Crystal record: FrTl2NbSeS3 (Cm)

This crystal was built from FrTl2NbS4 (I-42m; itself a constructed crystal) by replacing 25% of the S by Se in an ordered pattern.

Structure relaxed by r2SCAN in a DFT program. Also run on that structure: the hybrid HSE06. Relaxed separately: PBEsol.

Computing times, on virtual CPUs of a shared AMD EPYC server
Method | k-points | One run
r2SCAN | 5×5×5 | 2.4 min on 1 CPU
PBEsol | 5×5×5 | 1.7 min on 1 CPU
HSE06 | 3×3×3 | 73 s on 2 CPUs
One run is the wall time to compute the 8-atom cell from scratch, at fixed geometry with those k-points, plus any analysis of its bands, orbitals and charges, which differs between methods.

Spin-orbit coupling is left out of the properties listed below, though the crystal holds Tl. The formation energy's elemental references include the S8 molecule.

Property | r2SCAN | HSE06 | PBEsol
Band gap (eV) | 2.30 | 2.74 | 1.83
Formation energy (eV/atom) | −0.999 | n/a | −0.791
Volume per atom (Å³) | 33.98 | n/a | 31.63
Bulk modulus (GPa) | n/a | n/a | 13
Harmonic-mean electron mass (m_e) | 0.741 | n/a | 0.612

In r2SCAN the gap is direct; the valence edge is mainly Se p; the conduction edge is mainly Nb d and Tl p.

At 0 K, r2SCAN finds a vibration that is very soft or unstable. Its r2SCAN energy of mixing from FrTl2NbS4 and FrTl2NbSe4 in the I-42m structure is −8 meV/atom.

The crystal is monoclinic (Cm). Its primitive cell in JSON:
{"lattice_angstrom": [[0.1987, 4.3883, -5.2501], [0.1987, 4.3883, 5.2501], [5.7124, -4.1313, 0.0]], "species": ["Se", "S", "S", "S", "Nb", "Tl", "Tl", "Fr"], "fractional": [[0.4915, 0.4915, 0.3589], [0.4468, 0.7959, 0.9902], [0.1922, 0.1922, 0.6685], [0.7959, 0.4468, 0.9902], [0.4747, 0.4747, 0.002], [0.5434, 0.0981, 0.5086], [0.0981, 0.5434, 0.5086], [0.9574, 0.9574, 0.973]]}